Relaxed surfaces of Ni3Nb7O20 (Cmmm)

Miller indices refer to the conventional cell with roughly a = 6.7 Å, b = 6.7 Å, c = 15.2 Å. A slab's termination, or an adsorbate's site, needn't be the most stable one. Unless it was free, the lattice is the bulk crystal's, which may come from another functional.

A (111) slab (21 Nb, 9 Ni and 60 O atoms, net moment 15.1 μB), relaxed in r2SCAN with the first 34 atoms held:
90
Lattice="4.7291 0 0 0.0272 15.906 0 0 0 28.3507" pbc="T T F"
O 0.87 1.812 11.924
O 3.275 3.479 11.93
O 1.374 9.829 11.905
O 3.742 11.314 11.892
Nb 4.675 0.025 12.33
Ni 2.324 8.041 12.35
O 0.892 4.718 12.805
O 3.275 6.234 12.788
O 1.424 12.66 12.84
O 3.742 14.307 12.824
Nb 4.675 2.894 13.223
Nb 2.324 10.926 13.248
O 3.751 1.266 13.679
O 0.87 7.61 13.729
O 3.274 9.261 13.73
O 1.374 15.521 13.678
Nb 4.675 5.982 14.185
Nb 2.324 13.855 14.16
O 1.346 2.642 14.62
O 3.728 4.158 14.603
O 0.906 10.475 14.584
O 3.223 12.122 14.568
Ni 2.297 0.834 15.058
Nb 4.675 8.851 15.078
O 1.346 5.397 15.478
O 3.751 7.064 15.484
O 0.906 13.468 15.516
O 3.274 14.953 15.503
Nb 2.297 3.735 15.962
Ni 4.675 11.688 15.962
O 0.843 0.406 16.439
O 3.247 2.073 16.446
O 1.346 8.423 16.42
O 3.714 9.908 16.407
O 1.603 11.163 7.33
O 0.387 2.878 7.546
Ni 2.316 9.49 8.01
O 3.529 15.85 8.036
O 0.641 5.97 8.123
O 3.272 7.884 8.17
O 1.557 13.956 8.29
Nb 4.45 1.38 8.627
Nb 0.104 4.336 8.807
Nb 2.116 12.138 8.751
O 0.892 8.994 9.234
O 3.433 10.722 9.18
O 1.357 0.955 9.332
Nb 4.513 7.366 9.333
O 3.52 2.848 9.368
Nb 2.401 15.006 9.615
O 3.631 5.507 9.928
O 3.415 13.483 9.984
O 1.306 3.968 10.133
O 0.934 11.821 10.112
O 3.586 0.482 10.642
Nb 4.612 10.039 10.621
Ni 2.276 2.237 10.703
O 1.324 6.734 10.906
O 3.695 8.386 10.943
O 1.09 14.815 11.012
Nb 2.297 5.262 11.48
Ni 4.715 13.041 11.478
Ni 2.298 6.642 16.849
Nb 4.585 14.35 16.909
O 3.285 4.804 17.311
O 0.937 3.26 17.412
O 1.293 11.267 17.37
O 3.625 12.867 17.373
Nb 4.67 1.462 17.636
Nb 2.197 9.704 17.692
O 3.223 7.873 18.18
O 1.241 14.063 18.245
O 3.736 15.781 18.154
O 0.925 6.197 18.283
Nb 4.704 4.665 18.756
O 3.771 2.738 19.122
O 0.994 8.974 19.106
O 3.198 10.709 19.066
Nb 2.21 12.486 19.115
O 1.274 1.04 19.208
Ni 2.295 15.282 19.387
Nb 4.4 7.557 19.535
O 3.771 5.749 19.973
O 3.07 13.699 20.135
Nb 2.182 2.439 20.159
O 1.169 4.028 20.154
O 0.928 11.826 20.207
Ni 4.681 10.246 20.262
O 3.921 8.567 20.939
O 2.622 1.85 21.704

A (110) slab (21 Nb, 9 Ni and 60 O atoms, net moment 15 μB), relaxed in r2SCAN with the first 40 atoms held:
90
Lattice="4.7291 0 0 0 15.1867 0 0 0 28.5137" pbc="T T F"
O 3.778 4.557 11.63
O 3.778 10.63 11.63
O 3.742 1.567 11.666
O 3.755 7.593 11.652
O 3.742 13.619 11.666
O 1.374 2.981 12.12
O 1.373 6.15 12.119
O 1.373 9.036 12.119
O 1.374 12.206 12.12
O 1.424 0 12.17
Nb 2.324 1.534 13.075
Ni 2.324 4.555 13.075
Nb 2.324 7.593 13.075
Ni 2.324 10.631 13.075
Nb 2.324 13.653 13.075
O 3.223 0 13.98
O 3.274 2.981 14.031
O 3.275 6.15 14.032
O 3.275 9.036 14.032
O 3.274 12.206 14.031
O 0.906 1.567 14.485
O 0.87 4.557 14.521
O 0.892 7.593 14.498
O 0.87 10.63 14.521
O 0.906 13.619 14.485
Ni 4.675 0 15.44
Nb 4.675 2.971 15.44
Nb 4.675 5.976 15.44
Nb 4.675 9.211 15.44
Nb 4.675 12.216 15.44
O 3.714 1.567 16.395
O 3.751 4.557 16.359
O 3.728 7.593 16.381
O 3.751 10.63 16.359
O 3.714 13.619 16.395
O 1.346 2.981 16.849
O 1.346 6.15 16.848
O 1.346 9.036 16.848
O 1.346 12.206 16.849
O 1.397 0 16.899
O 1.845 2.948 7.329
O 1.845 12.239 7.329
O 1.609 0 7.357
O 1.73 6.121 7.351
O 1.73 9.066 7.351
Nb 2.163 7.593 8.285
Nb 2.201 1.53 8.369
Ni 2.394 4.553 8.383
Ni 2.394 10.634 8.383
Nb 2.201 13.657 8.369
O 3.441 0 9.074
O 3.455 6.153 9.24
O 3.455 9.033 9.24
O 3.444 2.956 9.257
O 3.444 12.231 9.257
O 0.969 1.554 9.776
O 0.962 4.548 9.832
O 0.955 7.593 9.788
O 0.962 10.639 9.832
O 0.969 13.633 9.776
Ni 4.673 0 10.67
Nb 4.648 3.025 10.726
Nb 4.681 5.985 10.662
Nb 4.681 9.202 10.662
Nb 4.648 12.161 10.726
Nb 2.255 7.593 17.711
Nb 2.312 1.455 17.814
Ni 2.295 4.535 17.792
Ni 2.295 10.652 17.792
Nb 2.312 13.731 17.814
O 3.343 0 18.733
O 3.328 3.034 18.755
O 3.359 6.137 18.754
O 3.359 9.05 18.754
O 3.328 12.153 18.755
O 1.084 1.636 19.325
O 1.093 7.593 19.276
O 1.084 13.551 19.325
O 1.065 4.652 19.404
O 1.065 10.535 19.404
Ni 0.007 0 20.136
Nb 4.542 2.957 20.147
Nb 4.619 6.016 20.093
Nb 4.619 9.171 20.093
Nb 4.542 12.229 20.147
O 3.991 4.577 21.148
O 3.991 10.61 21.148
O 4.057 1.603 21.191
O 4.349 7.593 21.215
O 4.057 13.584 21.191
